Relaxed structures from a DFT study of interstitial H in amorphous Ga-Zn oxide (Ga:Zn = 2:1)

They can include metastable forms and reference structures, such as a clean host or a free molecule. Learned potentials proposed many of the starting structures, and made any amorphous part.

A periodic cell (Ga48HO96Zn24, charge +1), relaxed in r2SCAN:
169
Lattice="12.8389 0 0 0 12.8389 0 0 0 12.8389" pbc="T T T"
O 11.346 10.729 0.039
O 1.482 3.964 0.053
Zn 9.352 7.838 0.083
Ga 12.48 3.997 0.274
Zn 4.444 8.182 0.267
O 11.892 2.195 0.419
O 0.694 12.532 0.406
O 5.242 12.246 0.545
O 4.785 6.293 0.577
O 5.893 9.51 0.601
O 6.959 4.599 0.789
Ga 10.144 1.413 0.863
Zn 3.407 11.3 0.947
O 9.324 12.493 0.866
Zn 2.731 2.798 1.021
O 7.777 7.626 1.273
Ga 7.282 2.853 1.37
O 10.86 8.069 1.382
O 3.212 9.206 1.359
Ga 12.833 0.979 1.497
Ga 11.973 6.618 1.489
O 9.07 2.682 1.68
Ga 1.446 8.786 1.677
Ga 11.391 9.843 1.663
O 11.707 4.804 1.804
Ga 7.417 5.969 1.987
Ga 6.994 9.105 2.045
O 1.355 1.953 2.214
O 3.969 3.803 2.18
Ga 4.424 5.606 2.207
O 0.793 7.104 2.229
O 0.293 10.122 2.329
O 7.442 10.895 2.324
O 11.227 0.76 2.429
Zn 5.811 11.953 2.504
Ga 9.026 11.793 2.567
Zn 10.152 4.014 2.676
O 9.013 5.598 2.808
O 10.256 10.501 2.943
O 3.885 11.5 2.853
O 6.449 2.405 2.975
O 6.014 5.866 3.152
Zn 3.966 9.476 3.207
O 3.39 6.531 3.372
O 5.766 8.918 3.483
Ga 4.807 3.007 3.639
Ga 1.637 6.135 3.59
O 8.778 0.348 3.815
Ga 1.769 2.522 3.875
O 2.228 9.247 3.956
Ga 10.491 1.25 4.071
O 3.472 1.743 4.101
O 1.357 4.374 4.066
O 8.42 8.374 4.127
Ga 0.97 10.621 4.062
O 5.733 0.035 4.189
Ga 9.234 6.704 4.246
Ga 7.141 1.2 4.313
O 10.188 3.015 4.329
Ga 3.632 12.682 4.324
O 10.926 7.428 4.408
O 1.68 12.302 4.405
Zn 10.341 9.41 4.582
Zn 5.036 6.09 4.854
Ga 6.863 8.81 4.97
O 4.896 4.114 5.092
O 12.324 10.227 5.065
O 0.967 6.777 5.194
O 11.427 0.395 5.355
O 0.728 2.313 5.367
Zn 8.844 3.565 5.599
Zn 2.262 8.21 5.596
Zn 0.469 0.408 5.69
O 7.304 2.332 5.73
O 8.761 5.588 5.655
Ga 12.063 6.844 5.687
Ga 0.551 4.101 5.795
O 6.408 7.289 6.026
O 6.881 10.316 6.026
O 3.727 6.983 6.12
O 3.963 12.128 6.131
O 11.807 5.057 6.209
O 10.028 10.153 6.34
Zn 10.657 11.88 6.307
Zn 5.714 3.291 6.599
O 1.495 9.481 6.797
Ga 12.537 9.757 6.821
Ga 5.45 11.184 6.828
Ga 7.88 6.52 6.973
O 1.727 4.454 7.159
O 11.892 7.994 7.157
Ga 3.116 5.696 7.259
Zn 5.066 7.95 7.303
Zn 8.39 10.028 7.307
O 1.228 0.13 7.438
O 8.809 8.032 7.399
H 8.746 0.271 7.453
O 9.509 3.372 7.463
O 4.571 9.733 7.529
Ga 3.054 0.047 7.569
O 9.551 12.657 7.738
Ga 10.855 4.549 7.812
O 4.322 4.453 7.863
O 3.801 1.629 8.004
Zn 2.738 9.798 8.1
O 12.172 11.101 8.11
O 5.996 12.36 8.148
Ga 10.42 7.764 8.233
O 6.426 3.021 8.417
Zn 2.875 3.198 8.448
O 7.519 5.506 8.428
O 2.237 6.578 8.623
Ga 8.227 3.018 8.744
O 12.374 4.071 8.69
O 10.22 6.021 8.835
Zn 5.524 1.358 8.86
O 4.933 6.966 8.965
Zn 5.741 4.884 9.079
Ga 0.85 5.376 9.068
O 7.799 10.456 9.127
O 2.78 11.651 9.059
Ga 0.869 12.183 9.12
Ga 9.875 0.467 9.451
O 8.23 1.292 9.532
O 10.429 9.043 9.6
O 11.053 1.838 9.679
Zn 0.098 2.477 9.677
Ga 11.431 10.579 9.738
Ga 6.567 11.739 9.804
O 1.809 3.934 9.935
O 2.615 9.111 9.913
O 12.686 6.65 10.017
Ga 3.315 7.397 10.018
Ga 8.53 5.846 10.081
O 7.813 7.723 10.094
O 1.017 0.88 10.166
O 8.878 3.963 10.229
Ga 8.658 9.331 10.274
Ga 6.076 7.389 10.394
O 0.2 10.987 10.522
O 10.227 11.792 10.483
O 5.691 0.622 10.637
Ga 3.45 10.608 10.589
O 5.286 10.731 10.775
O 6.519 5.59 10.867
Ga 10.242 2.924 10.964
Ga 11.367 5.953 11.098
O 4.678 8.087 11.24
O 2.463 6.44 11.378
Zn 7.658 1.112 11.454
O 11.541 4.112 11.454
Ga 2.563 4.603 11.531
O 9.66 6.455 11.527
Zn 0.84 7.501 11.612
O 7.623 11.85 11.558
O 4.272 3.973 11.677
Zn 1.885 0.465 11.818
O 9.482 1.625 11.972
O 2.584 11.333 12.035
O 8.93 9.594 12.069
Ga 9.59 11.353 12.245
Ga 5.02 1.008 12.337
Ga 5.606 4.976 12.365
Ga 0.39 10.876 12.388
Ga 6.209 10.966 12.423
O 12.468 6.254 12.599
O 3.304 1.388 12.698
O 6.526 1.953 12.827
O 0.783 9.062 12.753

A periodic cell (Ga48HO96Zn24, charge +1), relaxed in HSE06:
169
Lattice="12.8389 0 0 0 12.8389 0 0 0 12.8389" pbc="T T T"
O 11.349 10.724 0.047
O 1.473 3.964 0.051
Zn 9.35 7.844 0.089
Ga 12.476 3.996 0.282
Zn 4.451 8.182 0.265
O 11.887 2.199 0.422
O 0.685 12.531 0.397
O 5.237 12.246 0.542
O 4.782 6.292 0.586
O 5.898 9.514 0.591
O 6.948 4.604 0.794
Ga 10.14 1.416 0.862
Zn 3.411 11.298 0.945
O 9.335 12.487 0.858
Zn 2.729 2.794 1.012
O 7.778 7.633 1.289
Ga 7.278 2.859 1.366
O 10.871 8.07 1.38
O 3.209 9.208 1.358
Ga 12.829 0.979 1.487
Ga 11.981 6.623 1.489
O 9.064 2.687 1.666
Ga 1.446 8.79 1.675
Ga 11.396 9.841 1.669
O 11.704 4.814 1.799
Ga 7.409 5.974 1.99
Ga 6.986 9.115 2.039
O 1.351 1.945 2.21
O 3.969 3.797 2.181
Ga 4.423 5.596 2.208
O 0.798 7.107 2.227
O 0.295 10.115 2.339
O 7.445 10.899 2.312
O 11.226 0.764 2.416
Zn 5.813 11.958 2.507
Ga 9.029 11.79 2.557
Zn 10.142 4.019 2.669
O 8.998 5.601 2.818
O 10.254 10.499 2.938
O 3.891 11.507 2.858
O 6.45 2.408 2.969
O 6.006 5.872 3.148
Zn 3.963 9.49 3.204
O 3.383 6.505 3.373
O 5.771 8.932 3.48
Ga 4.806 2.996 3.632
Ga 1.632 6.127 3.584
O 8.781 0.349 3.796
Ga 1.765 2.522 3.864
O 2.233 9.25 3.966
Ga 10.495 1.243 4.061
O 3.465 1.742 4.091
O 1.346 4.369 4.055
O 8.42 8.372 4.148
Ga 0.973 10.614 4.069
O 5.735 0.056 4.181
Ga 7.151 1.205 4.301
O 10.191 3.005 4.314
Ga 9.229 6.706 4.251
Ga 3.63 12.684 4.325
O 10.918 7.422 4.418
O 1.687 12.29 4.411
Zn 10.336 9.412 4.59
Zn 5.026 6.075 4.854
Ga 6.858 8.81 4.968
O 4.912 4.097 5.083
O 12.333 10.227 5.077
O 0.955 6.767 5.18
O 11.428 0.382 5.336
O 0.73 2.316 5.355
Zn 8.87 3.563 5.603
Zn 2.252 8.193 5.593
Zn 0.471 0.413 5.684
O 7.327 2.329 5.715
O 8.757 5.594 5.659
Ga 12.059 6.836 5.686
Ga 0.56 4.1 5.789
O 6.407 7.293 6.024
O 6.867 10.312 6.025
O 3.72 6.965 6.126
O 3.972 12.147 6.135
O 11.818 5.052 6.213
O 10.02 10.168 6.338
Zn 10.663 11.891 6.331
Zn 5.742 3.282 6.585
O 1.487 9.441 6.816
Ga 12.542 9.746 6.823
Ga 5.446 11.184 6.832
Ga 7.879 6.529 6.97
O 1.744 4.436 7.141
O 11.877 7.992 7.146
Ga 3.115 5.686 7.269
Zn 5.055 7.944 7.296
Zn 8.38 10.026 7.299
O 1.23 0.12 7.435
O 8.8 8.036 7.41
H 8.776 0.298 7.473
O 9.519 3.384 7.473
O 4.56 9.731 7.501
Ga 3.05 0.046 7.572
Ga 10.867 4.557 7.817
O 9.58 12.692 7.756
O 4.329 4.452 7.864
O 3.794 1.613 8.042
Zn 2.739 9.796 8.099
O 12.179 11.089 8.111
Ga 10.414 7.772 8.227
O 5.996 12.347 8.157
O 6.442 3.016 8.406
Zn 2.879 3.202 8.436
O 7.518 5.526 8.429
O 2.234 6.561 8.63
Ga 8.238 3.021 8.748
O 12.383 4.084 8.695
O 10.217 6.029 8.818
Zn 5.531 1.353 8.865
O 4.926 6.971 8.964
Zn 5.752 4.877 9.071
Ga 0.851 5.378 9.097
O 7.801 10.454 9.131
O 2.77 11.643 9.054
Ga 0.868 12.179 9.117
Ga 9.883 0.483 9.476
O 8.242 1.305 9.54
O 10.426 9.052 9.588
O 11.05 1.858 9.699
Zn 0.094 2.478 9.683
Ga 11.428 10.582 9.733
Ga 6.565 11.727 9.808
O 1.81 3.933 9.94
O 2.627 9.107 9.913
O 12.678 6.648 10.028
Ga 3.318 7.394 10.019
Ga 8.541 5.858 10.068
O 7.806 7.723 10.108
O 1.009 0.871 10.158
O 8.878 3.977 10.226
Ga 8.658 9.325 10.269
Ga 6.072 7.374 10.387
O 0.192 10.986 10.519
O 10.237 11.8 10.489
O 5.701 0.619 10.644
Ga 3.441 10.61 10.586
O 5.274 10.736 10.775
O 6.505 5.584 10.865
Ga 10.231 2.94 10.976
Ga 11.369 5.959 11.117
O 4.682 8.074 11.239
O 2.459 6.435 11.368
Zn 7.657 1.102 11.46
O 11.524 4.124 11.475
Ga 2.558 4.602 11.534
O 9.663 6.467 11.517
Zn 0.842 7.503 11.617
O 7.617 11.837 11.555
O 4.261 3.98 11.704
Zn 1.885 0.456 11.812
O 9.481 1.632 11.973
O 2.583 11.331 12.031
O 8.946 9.594 12.056
Ga 9.602 11.345 12.244
Ga 5.021 1.008 12.336
Ga 5.598 4.985 12.368
Ga 0.381 10.877 12.383
Ga 6.198 10.973 12.417
O 12.471 6.262 12.604
O 3.307 1.388 12.683
O 6.525 1.944 12.835
O 0.787 9.07 12.757

A periodic cell (Ga48HO96Zn24, charge +1), relaxed in r2SCAN:
169
Lattice="12.8389 0 0 0 12.8389 0 0 0 12.8389" pbc="T T T"
O 1.466 3.955 0.038
Zn 9.311 7.846 0.014
Ga 12.453 3.997 0.228
Zn 4.481 8.188 0.287
O 11.878 2.2 0.428
O 0.654 12.541 0.424
O 4.759 6.286 0.569
O 5.228 12.216 0.574
O 5.911 9.487 0.698
O 6.928 4.584 0.78
O 9.343 12.488 0.842
Ga 10.128 1.424 0.875
Zn 3.395 11.303 0.955
Zn 2.708 2.826 1.052
O 7.766 7.608 1.236
O 10.842 8.066 1.31
O 3.2 9.222 1.334
Ga 7.265 2.842 1.371
Ga 11.938 6.604 1.419
Ga 12.798 0.987 1.525
Ga 11.388 9.839 1.55
O 9.046 2.678 1.706
Ga 1.435 8.791 1.676
O 11.676 4.797 1.769
Ga 7.417 5.955 1.952
O 1.337 1.946 2.236
O 3.944 3.829 2.199
Ga 4.404 5.629 2.214
O 0.757 7.091 2.172
Ga 7.043 9.055 2.159
O 0.252 10.117 2.314
O 7.444 10.888 2.341
O 11.197 0.771 2.446
Ga 9.019 11.804 2.539
Zn 5.796 11.905 2.553
Zn 10.155 3.987 2.701
O 9.005 5.581 2.79
O 10.272 10.51 2.845
O 3.846 11.512 2.868
O 6.407 2.389 2.961
O 6.007 5.925 3.13
Zn 3.954 9.484 3.19
O 3.337 6.558 3.344
Ga 1.591 6.117 3.542
Ga 4.788 3.021 3.647
O 5.745 8.989 3.573
O 8.745 0.34 3.803
Ga 1.738 2.519 3.897
O 2.178 9.241 3.879
O 8.319 8.393 3.979
Ga 0.918 10.616 4.046
Ga 10.469 1.185 4.125
O 3.446 1.761 4.125
O 1.314 4.367 4.072
O 5.687 0.043 4.209
Ga 9.166 6.729 4.205
Ga 7.113 1.194 4.312
Ga 3.599 12.699 4.323
O 10.202 2.968 4.353
O 10.863 7.449 4.407
Zn 10.44 9.425 4.425
O 1.634 12.285 4.436
Zn 5.12 6.138 4.853
Ga 6.912 8.956 5.034
O 4.891 4.163 5.074
O 0.935 6.805 5.136
O 12.302 10.135 5.11
O 11.433 0.205 5.298
O 0.729 2.307 5.42
Zn 2.337 8.164 5.485
Zn 8.82 3.576 5.563
O 8.697 5.599 5.6
Ga 12.029 6.825 5.646
Zn 0.438 0.404 5.729
O 7.262 2.378 5.684
Ga 0.539 4.106 5.815
O 6.839 10.512 6.013
O 3.797 6.993 6.097
O 6.5 7.416 6.075
O 9.649 10.143 6.081
O 3.881 12.162 6.147
O 11.776 5.048 6.183
Zn 10.829 11.733 6.487
Zn 5.715 3.33 6.575
H 9.497 9.271 6.574
O 1.659 9.462 6.726
Ga 12.722 9.609 6.826
Ga 5.354 11.23 6.838
Ga 7.973 6.594 6.978
O 1.719 4.53 7.156
O 11.975 7.922 7.167
Ga 3.144 5.737 7.253
Zn 5.111 7.981 7.322
O 9.097 7.99 7.301
Zn 8.217 11.081 7.321
O 9.482 3.372 7.428
O 1.161 0.109 7.526
Ga 3.008 0.088 7.589
O 4.579 9.75 7.563
O 9.509 12.462 7.653
Ga 10.848 4.505 7.796
O 4.324 4.474 7.854
O 3.769 1.654 8.029
O 12.05 10.906 7.96
Zn 2.759 9.808 8.147
O 5.972 12.367 8.166
Ga 10.565 7.681 8.346
O 6.415 3.041 8.397
O 7.537 5.564 8.403
Zn 2.889 3.242 8.489
O 12.396 4.053 8.626
O 2.255 6.625 8.611
Ga 8.216 2.963 8.707
Zn 5.522 1.376 8.852
O 10.269 5.943 8.914
Zn 5.765 4.915 9.046
Ga 0.859 5.398 9.007
O 4.932 6.981 8.969
O 7.718 10.518 9.149
O 2.813 11.693 9.106
Ga 9.804 0.407 9.244
Ga 0.971 12.31 9.274
O 8.195 1.266 9.527
O 11.003 1.778 9.595
O 10.458 9.025 9.631
Zn 0.033 2.525 9.73
Ga 11.401 10.612 9.669
O 1.798 3.988 9.925
O 2.608 9.133 9.948
Ga 6.496 11.772 9.875
O 12.662 6.663 9.96
Ga 3.318 7.411 10.036
O 7.823 7.739 10.031
Ga 8.497 5.814 10.089
O 8.847 3.924 10.194
Ga 8.653 9.358 10.189
O 1.064 1.007 10.272
Ga 6.093 7.414 10.381
O 0.178 11.063 10.447
O 10.189 11.796 10.423
O 5.646 0.616 10.637
Ga 3.449 10.618 10.642
Ga 10.211 2.861 10.899
O 6.534 5.608 10.86
O 5.268 10.724 10.862
Ga 11.333 5.891 11.006
O 4.692 8.081 11.251
O 11.559 4.04 11.356
O 2.434 6.468 11.383
Zn 7.675 1.111 11.455
Ga 2.546 4.631 11.53
O 9.64 6.408 11.516
O 4.259 4.005 11.631
Zn 0.79 7.496 11.598
O 7.598 11.872 11.611
Zn 1.88 0.537 11.937
O 9.467 1.648 11.995
O 8.897 9.603 12.007
O 2.52 11.35 12.049
Ga 9.567 11.368 12.187
Ga 5.591 4.986 12.348
Ga 0.4 10.898 12.344
Ga 5.032 0.975 12.369
O 12.428 6.192 12.532
Ga 6.244 10.926 12.502
O 0.753 9.07 12.736
O 3.337 1.397 12.781
O 6.53 1.936 12.822
O 11.348 10.732 12.778

A periodic cell (Ga48HO96Zn24, charge +1), relaxed in HSE06:
169
Lattice="12.8389 0 0 0 12.8389 0 0 0 12.8389" pbc="T T T"
O 1.46 3.953 0.034
Zn 9.313 7.847 0.021
Ga 12.45 3.996 0.232
Zn 4.495 8.188 0.286
O 11.874 2.204 0.436
O 0.647 12.543 0.417
O 4.762 6.285 0.575
O 5.223 12.215 0.575
O 5.923 9.489 0.696
O 6.92 4.588 0.784
O 9.359 12.484 0.834
Ga 10.127 1.427 0.874
Zn 2.706 2.822 1.046
Zn 3.398 11.301 0.956
O 7.771 7.612 1.252
O 10.86 8.066 1.304
O 3.198 9.223 1.334
Ga 7.264 2.847 1.367
Ga 11.952 6.606 1.416
Ga 12.796 0.988 1.519
Ga 11.4 9.838 1.549
O 9.043 2.681 1.696
Ga 1.436 8.791 1.659
O 11.676 4.806 1.763
Ga 7.409 5.959 1.956
O 1.333 1.941 2.236
O 3.945 3.821 2.198
Ga 4.405 5.617 2.211
O 0.769 7.092 2.165
Ga 7.045 9.062 2.162
O 0.262 10.107 2.317
O 7.451 10.893 2.33
O 11.2 0.772 2.441
Ga 9.027 11.802 2.527
Zn 5.8 11.905 2.562
Zn 10.147 3.995 2.692
O 8.989 5.584 2.802
O 10.275 10.505 2.835
O 3.85 11.518 2.875
O 6.41 2.392 2.955
O 5.999 5.927 3.126
Zn 3.951 9.495 3.19
O 3.336 6.528 3.347
Ga 1.589 6.114 3.539
Ga 4.789 3.009 3.638
O 5.751 9.009 3.571
O 8.752 0.34 3.785
Ga 1.737 2.522 3.891
O 2.189 9.242 3.901
O 8.312 8.394 3.987
Ga 0.926 10.605 4.049
Ga 10.473 1.184 4.117
O 3.441 1.759 4.114
O 1.31 4.364 4.067
O 5.693 0.06 4.204
Ga 9.157 6.735 4.208
Ga 7.125 1.198 4.298
O 10.207 2.964 4.339
Ga 3.595 12.701 4.325
O 10.852 7.445 4.415
Zn 10.442 9.428 4.425
O 1.638 12.272 4.443
Zn 5.091 6.121 4.846
Ga 6.907 8.96 5.035
O 4.904 4.143 5.066
O 0.919 6.798 5.122
O 12.309 10.13 5.105
O 11.428 0.216 5.304
O 0.739 2.311 5.416
Zn 2.316 8.153 5.5
Zn 8.843 3.579 5.566
O 8.695 5.61 5.606
Ga 12.021 6.818 5.643
Zn 0.439 0.409 5.726
O 7.285 2.376 5.668
Ga 0.549 4.107 5.813
O 6.83 10.513 6.018
O 3.784 6.978 6.104
O 6.495 7.425 6.074
O 9.644 10.152 6.077
O 11.787 5.043 6.187
O 3.89 12.182 6.152
Zn 10.812 11.751 6.495
Zn 5.742 3.317 6.559
H 9.489 9.288 6.566
O 1.633 9.43 6.755
Ga 12.703 9.605 6.821
Ga 5.35 11.23 6.841
Ga 7.968 6.607 6.973
O 1.726 4.524 7.152
O 11.954 7.92 7.155
Ga 3.145 5.73 7.27
Zn 5.098 7.976 7.315
O 9.08 8.006 7.3
Zn 8.207 11.083 7.332
O 9.491 3.384 7.436
O 1.166 0.099 7.53
O 4.561 9.749 7.532
Ga 3.008 0.088 7.593
O 9.498 12.467 7.67
Ga 10.858 4.514 7.801
O 4.33 4.473 7.855
O 12.031 10.899 7.949
O 3.766 1.64 8.062
Zn 2.756 9.811 8.147
O 5.971 12.352 8.178
Ga 10.547 7.691 8.333
O 6.429 3.036 8.385
O 7.537 5.586 8.404
Zn 2.896 3.246 8.484
O 12.399 4.06 8.634
O 2.256 6.611 8.624
Ga 8.226 2.966 8.707
Zn 5.532 1.371 8.859
O 10.266 5.955 8.895
Zn 5.777 4.91 9.036
Ga 0.863 5.393 9.025
O 4.927 6.987 8.967
O 2.81 11.689 9.106
O 7.715 10.515 9.163
Ga 9.8 0.411 9.255
Ga 0.979 12.316 9.279
O 8.204 1.281 9.535
O 10.994 1.783 9.605
O 10.453 9.032 9.618
Zn 0.021 2.52 9.73
Ga 11.395 10.616 9.658
O 1.803 3.987 9.929
O 2.622 9.132 9.948
Ga 6.489 11.761 9.885
O 12.661 6.65 9.969
Ga 3.322 7.41 10.041
O 7.819 7.74 10.047
Ga 8.505 5.822 10.08
O 8.851 3.936 10.186
Ga 8.654 9.354 10.191
O 1.06 1.007 10.271
Ga 6.092 7.4 10.373
O 0.171 11.069 10.435
O 10.196 11.8 10.426
O 5.658 0.611 10.646
Ga 3.44 10.62 10.642
Ga 10.201 2.868 10.902
O 6.528 5.603 10.857
O 5.255 10.73 10.872
Ga 11.336 5.89 11.016
O 4.701 8.07 11.25
O 11.544 4.043 11.37
O 2.438 6.465 11.38
Zn 7.678 1.099 11.464
Ga 2.544 4.631 11.532
O 9.645 6.415 11.505
Zn 0.793 7.49 11.596
O 7.594 11.858 11.616
O 4.253 4.013 11.651
Zn 1.88 0.536 11.937
O 9.465 1.658 11.999
O 8.92 9.603 12
O 2.514 11.349 12.046
Ga 9.581 11.361 12.186
Ga 5.589 4.993 12.349
Ga 0.399 10.901 12.334
Ga 5.037 0.974 12.371
O 12.431 6.193 12.533
Ga 6.237 10.931 12.506
O 0.758 9.076 12.728
O 3.343 1.398 12.77
O 6.532 1.927 12.831
O 11.358 10.729 12.781

A periodic cell (Ga48HO96Zn24, charge -1), relaxed in r2SCAN:
169
Lattice="12.8389 0 0 0 12.8389 0 0 0 12.8389" pbc="T T T"
Zn 9.259 7.825 0.046
O 1.425 4.034 0.058
Zn 4.417 8.175 0.235
O 11.227 10.767 0.187
Ga 12.438 3.966 0.269
O 11.823 2.184 0.369
O 0.704 12.522 0.4
O 5.225 12.278 0.511
O 5.849 9.534 0.58
O 4.835 6.341 0.691
O 6.932 4.612 0.8
Ga 10.069 1.414 0.871
Zn 2.738 2.84 0.933
Zn 3.374 11.312 0.881
O 9.218 12.524 0.907
O 7.695 7.601 1.25
Ga 7.24 2.852 1.324
O 3.162 9.238 1.255
Ga 12.788 0.97 1.44
Ga 11.886 6.672 1.389
O 10.718 8.077 1.406
O 9.023 2.704 1.69
O 11.646 4.853 1.726
Ga 1.405 8.825 1.684
Ga 11.296 9.816 1.751
Ga 7.348 5.967 2.018
Ga 6.964 9.11 2.009
O 1.283 2.005 2.105
O 3.912 3.833 2.164
O 0.672 7.141 2.16
Ga 4.377 5.638 2.319
O 7.406 10.894 2.329
O 11.2 0.776 2.408
O 0.195 10.111 2.365
Zn 5.782 11.988 2.463
Zn 10.113 4.051 2.648
Ga 8.977 11.798 2.608
O 8.966 5.625 2.819
O 3.862 11.487 2.803
O 6.382 2.376 2.905
O 10.229 10.553 3.037
Zn 3.944 9.466 3.089
O 5.985 5.815 3.245
O 3.197 6.637 3.224
Ga 1.503 6.066 3.435
O 5.726 8.921 3.428
Ga 4.715 2.912 3.569
O 8.749 0.388 3.793
Ga 1.708 2.48 3.789
O 2.169 9.198 3.769
O 3.377 1.635 3.927
O 1.282 4.322 3.97
O 8.389 8.43 4.032
Ga 10.46 1.26 4.06
Ga 0.928 10.564 4.07
O 5.708 0.055 4.159
Ga 9.244 6.794 4.205
Ga 7.114 1.225 4.28
O 10.239 3.044 4.286
Ga 3.565 12.63 4.281
O 10.935 7.514 4.369
O 1.622 12.25 4.377
Zn 10.367 9.482 4.685
Ga 6.851 8.897 4.898
O 4.66 3.9 5.072
Zn 5.441 5.769 5.124
O 0.935 6.703 5.085
O 12.35 10.201 5.186
O 0.734 2.285 5.327
Zn 2.483 7.952 5.269
O 11.355 0.406 5.367
O 7.394 2.396 5.628
Zn 8.911 3.648 5.561
Ga 12.04 6.793 5.612
Zn 0.41 0.386 5.666
O 8.956 5.676 5.662
Ga 0.586 4.087 5.753
O 6.837 10.399 5.949
O 3.877 6.791 6.036
O 6.489 7.459 6.02
O 3.914 12.118 6.088
O 11.825 5.018 6.167
H 6.565 5.064 6.3
O 9.838 10.327 6.301
Zn 5.916 3.452 6.506
O 1.797 9.198 6.544
Zn 10.706 11.926 6.479
Ga 0.034 9.505 6.8
Ga 5.408 11.194 6.8
Ga 7.866 6.494 6.924
O 1.752 4.425 7.126
O 11.907 7.905 7.1
Ga 3.184 5.622 7.248
Zn 5.05 7.956 7.234
Zn 8.276 9.967 7.283
O 1.173 0.062 7.388
O 9.558 3.396 7.432
O 8.832 8.023 7.361
Ga 2.995 0.023 7.537
O 4.6 9.738 7.561
Ga 10.885 4.587 7.8
O 3.735 1.578 8.035
O 4.321 4.394 7.981
Zn 2.715 9.734 8.046
O 5.951 12.369 8.112
Ga 10.434 7.809 8.214
O -0.001 10.469 8.315
O 10.984 12.267 8.345
O 6.521 2.987 8.384
Zn 2.868 3.163 8.495
O 7.561 5.604 8.482
O 2.284 6.56 8.574
Zn 5.513 1.377 8.743
Ga 8.322 2.899 8.708
O 12.397 4.092 8.675
O 10.278 6.053 8.861
O 4.951 6.992 8.917
Zn 5.831 4.854 9.04
Ga 0.872 5.397 9.026
O 2.776 11.597 8.987
O 7.804 10.504 9.096
Ga 0.864 12.115 9.099
O 8.396 1.147 9.393
O 10.419 9.144 9.519
Ga 11.373 10.773 9.503
Ga 10.086 0.438 9.568
Zn 0.133 2.474 9.655
O 11.108 1.931 9.822
Ga 6.565 11.768 9.76
O 1.801 3.97 9.95
O 2.603 9.096 9.89
O 1.141 0.908 10.05
O 12.725 6.693 9.954
Ga 3.341 7.395 9.976
Ga 8.555 5.861 10.069
O 7.835 7.779 10.12
O 8.865 3.944 10.189
Ga 6.101 7.394 10.338
Ga 8.687 9.401 10.26
Ga 3.456 10.61 10.517
O 5.731 0.675 10.568
O -0.001 11.268 10.609
O 5.289 10.733 10.712
O 10.122 11.756 10.653
O 6.484 5.597 10.877
Ga 10.224 2.996 11.027
Ga 11.379 6.027 11.028
O 4.697 8.056 11.217
Zn 7.661 1.091 11.36
O 2.448 6.509 11.368
O 11.51 4.206 11.488
Ga 2.513 4.68 11.54
O 9.651 6.45 11.516
Zn 0.84 7.635 11.541
O 7.564 11.86 11.557
Zn 1.888 0.424 11.742
O 4.193 4.028 11.818
O 2.668 11.403 11.947
O 9.404 1.691 11.989
O 8.846 9.585 12.089
Ga 5.013 1.025 12.276
Ga 9.501 11.338 12.321
Ga 5.566 5.046 12.398
Ga 0.172 10.924 12.4
Ga 6.155 10.972 12.38
O 12.421 6.448 12.513
O 3.293 1.406 12.635
O 0.728 9.162 12.742
O 6.518 1.976 12.753
